Relaxed surfaces of K2TeCl6 (P21/c)

Miller indices refer to the conventional cell with roughly a = 7.1 Å, b = 7.6 Å, c = 12.1 Å, beta = 124.7°. A slab's termination, or an adsorbate's site, needn't be the most stable one. Unless it was free, the lattice is the bulk crystal's, which may come from another functional.

A (10-2) slab (24 Cl, 8 K and 4 Te atoms), relaxed in r2SCAN+rVV10:
36
Lattice="7.3279 0 0 0 12.2715 0 0 0 24.9387" pbc="T T F"
Cl 3.621 4.008 7.893
Cl 0.043 10.144 7.893
Cl 5.113 0.645 8.121
Cl 5.879 6.781 8.121
Cl 1.507 1.156 8.599
K 0.518 4.367 8.621
Cl 2.157 7.291 8.599
K 3.146 10.502 8.621
Te 3.676 2.14 9.571
Te 7.316 8.276 9.571
Cl 5.787 3.12 10.606
Cl 5.205 9.256 10.606
K 4.128 6.129 10.94
K 6.864 12.264 10.94
Cl 2.259 3.58 11.169
Cl 1.405 9.716 11.169
Cl 3.683 0.275 11.354
Cl 7.309 6.41 11.354
Cl 0.019 1.786 13.585
Cl 3.645 7.922 13.585
Cl 5.069 4.616 13.769
Cl 5.923 10.752 13.769
K 3.2 2.068 13.999
K 0.464 8.203 13.999
Cl 1.541 5.076 14.333
Cl 2.123 11.212 14.333
Te 3.652 6.056 15.368
Te 0.012 12.192 15.368
Cl 5.171 0.905 16.34
K 6.81 3.83 16.318
Cl 5.821 7.041 16.34
K 4.182 9.965 16.318
Cl 1.449 1.415 16.818
Cl 2.215 7.551 16.818
Cl 3.707 4.188 17.045
Cl 7.285 10.324 17.045

A (011) slab (24 Cl, 8 K and 4 Te atoms), relaxed in r2SCAN+rVV10:
36
Lattice="6.9968 0 0 -0.1503 12.3776 0 0 0 25.2933" pbc="T T F"
Cl 0.456 6.318 7.996
Cl 1.883 9.572 8.049
Cl 1.406 2.837 8.054
Cl 4.877 3.8 8.264
Cl 3.895 0.245 8.354
K 0.007 0.03 8.524
K 3.581 6.655 8.742
Cl 5.449 9.352 8.76
Te 0.011 4.365 9.486
Te 3.412 10.517 9.793
K 3.447 2.128 10.904
Cl 6.604 2.316 11.03
Cl 2.073 4.93 10.956
Cl 1.484 11.66 10.99
Cl 5.646 5.869 11.116
Cl 3.031 8.501 11.283
Cl 4.979 11.513 11.577
K 6.824 8.774 11.694
K 0.173 4.241 13.6
Cl 2.018 1.502 13.717
Cl 3.966 4.514 14.01
Cl 1.351 7.146 14.177
Cl 5.513 1.354 14.303
Cl 4.924 8.085 14.337
Cl 0.392 10.698 14.263
K 3.55 10.887 14.39
Te 3.585 2.498 15.5
Te -0.011 8.65 15.807
Cl 1.548 3.662 16.534
K 3.416 6.36 16.552
K 0.143 0.607 16.769
Cl 3.252 0.393 16.939
Cl 2.12 9.215 17.029
Cl 5.114 3.442 17.244
Cl 5.591 10.178 17.24
Cl 6.541 6.697 17.297

A (100) slab (24 Cl, 8 K and 4 Te atoms), relaxed in r2SCAN+rVV10:
36
Lattice="7.3279 0 0 0 12.0988 0 0 0 25.1975" pbc="T T F"
Cl 5.051 3.015 7.764
Cl 5.941 9.065 7.764
K 6.912 0.137 8.374
Cl 1.484 2.653 8.43
K 4.079 6.186 8.374
Cl 2.18 8.702 8.43
Cl 7.26 5.813 8.644
Cl 3.732 11.862 8.644
Te 3.636 2.092 9.658
Te 0.028 8.141 9.658
Cl 3.584 4.371 10.819
Cl 0.079 10.421 10.819
Cl 5.768 1.575 11.001
Cl 5.224 7.625 11.001
K 0.456 4.043 11.319
K 3.208 10.093 11.319
Cl 2.213 1.181 11.593
Cl 1.451 7.23 11.593
Cl 5.877 5.089 13.605
Cl 5.114 11.139 13.605
K 4.12 2.227 13.879
K 6.872 8.276 13.879
Cl 2.104 4.695 14.197
Cl 1.56 10.744 14.197
Cl 7.248 1.899 14.378
Cl 3.743 7.948 14.378
Te 7.3 4.179 15.54
Te 3.692 10.228 15.54
Cl 3.596 0.457 16.553
Cl 0.068 6.507 16.553
K 0.415 0.084 16.824
Cl 5.148 3.617 16.767
K 3.248 6.133 16.824
Cl 5.844 9.667 16.767
Cl 1.387 3.255 17.433
Cl 2.277 9.304 17.433

A (010) slab (24 Cl, 8 K and 4 Te atoms), relaxed in r2SCAN+rVV10:
36
Lattice="6.9968 0 0 -0.1503 9.9753 0 0 0 30.8096" pbc="T T F"
Cl 1.437 9.678 7.975
Cl 4.974 0.32 8.419
K 3.391 7.754 9.847
Te 0.029 0.039 9.859
Cl 0.419 2.509 9.862
Cl 6.483 7.432 9.952
K 3.589 2.337 10.478
Cl 2.073 5.28 11.374
Cl 1.827 9.719 11.543
Cl 5.508 0.291 12.001
Cl 5.481 4.574 12.13
K -0.02 7.5 13.066
Cl 2.93 2.481 13.57
Te 3.395 4.969 13.562
Cl 3.847 7.483 13.61
K 6.766 2.413 14.027
Cl 1.301 5.351 14.966
Cl 1.193 9.649 15.137
Cl 4.766 4.661 15.673
Cl 4.874 0.364 15.844
K 3.192 7.4 16.783
Cl 0.424 2.495 17.199
Cl 6.353 7.468 17.24
Te 6.818 9.957 17.247
K 3.554 2.513 17.743
Cl 1.907 9.562 18.68
Cl 1.934 5.279 18.809
Cl 5.4 4.731 19.266
Cl 5.647 0.293 19.436
K 0.015 7.325 20.331
Cl 3.059 2.445 20.858
Cl 3.842 7.497 20.948
K -0.032 2.766 20.963
Te 3.452 5.027 20.95
Cl 1.4 5.307 22.39
Cl 5.01 4.691 22.835

A (10-1) slab (24 Cl, 8 K and 4 Te atoms), relaxed in r2SCAN+rVV10:
36
Lattice="7.3279 0 0 0 9.9765 0 0 0 30.2041" pbc="T T F"
Cl 5.176 4.716 7.863
Cl 1.498 4.878 8.461
Cl 3.61 7.577 9.487
Te 3.661 5.07 9.782
K 6.931 2.767 9.895
Cl 3.704 2.541 10.262
K 0.5 7.392 10.278
Cl 5.955 9.769 11.174
Cl 5.733 5.351 11.316
Cl 2.208 5.374 11.968
Cl 2.122 9.799 11.956
Cl 0.048 2.64 12.979
K 4.105 7.579 13.166
Te 7.317 0.128 13.347
K 3.214 2.645 13.416
Cl 7.255 7.598 13.803
Cl 5.169 0.424 14.674
Cl 5.083 4.782 14.802
Cl 1.419 0.47 15.402
Cl 1.505 4.828 15.53
Cl 3.591 7.63 16.401
K 6.878 2.607 16.789
Te 3.653 5.123 16.857
K 0.441 7.649 17.038
Cl 3.712 2.612 17.225
Cl 5.786 5.429 18.248
Cl 5.872 9.855 18.236
Cl 2.069 9.877 18.888
Cl 2.292 5.459 19.03
Cl 0.04 2.711 19.942
K 4.164 7.836 19.926
K 3.267 2.485 20.309
Te 7.325 0.181 20.422
Cl 7.274 7.652 20.717
Cl 5.162 0.374 21.743
Cl 1.512 0.535 22.341

A (012) slab (36 Cl, 12 K and 6 Te atoms), relaxed in r2SCAN+rVV10 with the first 26 atoms held:
54
Lattice="6.9968 0 0 -0.1503 17.7284 0 0 0 30.3068" pbc="T T F"
K 3.757 8.317 12.227
Cl 1.493 13.741 12.429
Cl 5.066 5.534 12.877
Cl 1.523 4.555 13.082
Cl 4.946 13.91 13.416
K 0.333 1.654 13.725
Cl 4.203 2.122 14.03
Te 0.15 6.503 14.003
Cl 3.095 10.883 13.976
K -0.033 11.351 14.28
Cl 2.201 16.824 14.59
Cl 5.775 8.451 14.924
Cl 2.231 7.471 15.129
Cl 5.655 16.993 15.577
K 3.541 4.689 15.779
Cl 0.629 13.92 16.026
Te 3.724 0.667 16.064
Cl 6.668 5.144 16.103
K 3.757 14.375 16.35
Cl 1.643 2.07 16.552
Cl 5.066 11.592 17
Cl 1.523 10.612 17.205
Cl 5.096 2.239 17.539
K 0.333 7.712 17.848
Te 0.15 12.56 18.126
Cl 3.095 16.941 18.099
Cl 0.685 1.86 7.745
K 3.674 2.261 8.568
Cl 4.878 17.232 8.758
Cl 1.393 16.163 8.982
Te 0.135 0.421 9.82
K 0.128 13.373 9.763
Cl 4.04 13.805 9.88
Cl 2.168 10.806 10.475
Cl 5.817 2.346 10.798
Cl 2.197 1.368 11.079
Cl 5.639 10.921 11.419
K 3.378 16.347 11.679
Cl 0.627 7.899 11.928
Te 3.555 12.325 11.944
Cl 6.501 16.795 11.906
Cl 4.173 7.993 18.114
K -0.014 17.438 18.262
Cl 2.23 5.132 18.782
Cl 5.782 14.561 18.962
Cl 2.275 13.484 19.167
Cl 5.758 5.228 19.642
K 3.581 10.667 19.719
Te 3.725 6.603 20.179
Cl 6.664 11.211 20.207
Cl 1.704 8.19 20.652
Cl 5.151 8.238 21.565
K 0.213 6.004 22.205
Cl 3.232 5.226 22.319

A (11-1) slab (36 Cl, 12 K and 6 Te atoms), relaxed in r2SCAN+rVV10:
54
Lattice="9.9765 0 0 0.1054 10.1312 0 0 0 30.6631" pbc="T T F"
Cl 9.422 4.768 7.678
Cl 4.992 0.761 7.773
K 7.681 7.389 8.302
K 7.377 2.685 8.694
Cl 4.778 7.686 9.486
Cl 0.486 7.477 9.802
Cl 2.571 4.63 9.904
Cl 7.726 9.939 9.952
Te 0.159 5.026 10.215
Te 5.121 10.096 10.172
Cl 2.562 0.232 10.531
Cl 7.55 5.383 10.63
Cl 9.767 2.515 10.75
Cl 5.337 2.405 10.964
K 2.698 7.657 12.217
K 2.546 2.753 12.538
Cl 5.43 9.332 12.626
Cl 0.542 5.388 12.675
Cl 9.798 9.29 12.835
Cl 4.719 5.303 12.913
K 7.594 1.691 13.023
K 7.583 7.08 13.31
Cl 4.711 2.146 14.752
Cl 7.632 4.307 14.839
Cl 0.462 2.019 14.863
Cl 2.708 9.268 15.017
Te 5.146 4.597 15.332
Te 0.211 9.662 15.332
Cl 7.69 10.056 15.646
Cl 2.661 4.886 15.824
Cl 9.83 7.174 15.8
Cl 5.581 7.047 15.911
K 2.709 2.113 17.353
K 2.699 7.502 17.641
Cl 5.574 3.89 17.75
Cl 0.6 10.034 17.828
Cl 9.751 3.805 17.988
Cl 4.968 9.993 18.037
K 7.747 6.44 18.126
K 7.595 1.536 18.446
Cl 4.955 6.788 19.699
Cl 0.526 6.678 19.913
Cl 2.743 3.81 20.033
Cl 7.731 8.961 20.132
Te 0.158 4.167 20.448
Te 5.277 9.228 20.491
Cl 2.672 9.385 20.711
Cl 7.722 4.563 20.759
Cl 9.807 1.716 20.861
Cl 5.515 1.507 21.178
K 2.916 6.508 21.969
K 2.611 1.804 22.361
Cl 5.3 8.432 22.89
Cl 0.871 4.425 22.985
